Relaxed crystal structures

VFe2B2 (Cmmm), relaxed in r2SCAN:
{"group": "Cmmm", "cell": {"a": 7.933, "b": 7.646, "c": 3.001}, "sites": [["V", "4h", 0.1762, 0, 0.5], ["Fe", "4j", 0, 0.3288, 0.5], ["Fe", "4e", 0.25, 0.25, 0], ["B", "4g", 0.388, 0, 0], ["B", "4i", 0, 0.1165, 0]]}

Fe2RhAl2 (Cmmm), relaxed in r2SCAN:
{"group": "Cmmm", "cell": {"a": 4.156, "b": 20.808, "c": 2.951}, "sites": [["Fe", "2a", 0, 0, 0], ["Fe", "2c", 0.5, 0, 0.5], ["Fe", "4j", 0, 0.0943, 0.5], ["Rh", "4j", 0, 0.3003, 0.5], ["Al", "4i", 0, 0.4006, 0], ["Al", "4i", 0, 0.1969, 0]]}

Fe2Pt2Al (I4/mmm), relaxed in r2SCAN:
{"group": "I4/mmm", "cell": {"a": 2.834, "c": 17.02}, "sites": [["Al", "2a", 0, 0, 0], ["Pt", "4e", 0, 0, 0.3993], ["Fe", "4e", 0, 0, 0.2071]]}

VFe2B2 (Pmmn), relaxed in r2SCAN:
{"group": "Pmmn", "origin": 2, "cell": {"a": 2.985, "b": 2.924, "c": 10.655}, "sites": [["V", "2a", 0.25, 0.25, 0.0778], ["B", "2a", 0.25, 0.25, 0.8595], ["B", "2b", 0.25, 0.75, 0.7657], ["Fe", "2b", 0.25, 0.75, 0.2945], ["Fe", "2b", 0.25, 0.75, 0.5637]]}

VFe2B2 (Amm2), relaxed in r2SCAN:
{"group": "Amm2", "cell": {"a": 2.966, "b": 2.942, "c": 10.542}, "sites": [["Fe", "2a", 0, 0, 0], ["V", "2b", 0.5, 0, 0.6386], ["Fe", "2b", 0.5, 0, 0.3615], ["B", "2a", 0, 0, 0.2085], ["B", "2a", 0, 0, 0.7999]]}

VFe2B2 (Pmma), relaxed in r2SCAN:
{"group": "Pmma", "cell": {"a": 2.932, "b": 2.972, "c": 21.316}, "sites": [["V", "2f", 0.25, 0.5, 0.9442], ["V", "2e", 0.25, 0, 0.1327], ["B", "2e", 0.25, 0, 0.0237], ["B", "2f", 0.25, 0.5, 0.8354], ["B", "2f", 0.25, 0.5, 0.2112], ["B", "2e", 0.25, 0, 0.5229], ["Fe", "2e", 0.25, 0, 0.7585], ["Fe", "2f", 0.25, 0.5, 0.3121], ["Fe", "2e", 0.25, 0, 0.6242], ["Fe", "2f", 0.25, 0.5, 0.4467]]}

VFe2B2 (P-4m2), relaxed in r2SCAN:
{"group": "P-4m2", "cell": {"a": 2.956, "c": 21.354}, "sites": [["V", "2g", 0, 0.5, 0.0384], ["V", "2e", 0, 0, 0.1545], ["B", "2g", 0, 0.5, 0.9294], ["B", "2f", 0.5, 0.5, 0.1144], ["B", "2f", 0.5, 0.5, 0.1958], ["B", "2g", 0, 0.5, 0.7609], ["Fe", "2g", 0, 0.5, 0.2685], ["Fe", "2g", 0, 0.5, 0.6605], ["Fe", "2g", 0, 0.5, 0.403], ["Fe", "2g", 0, 0.5, 0.5323]]}
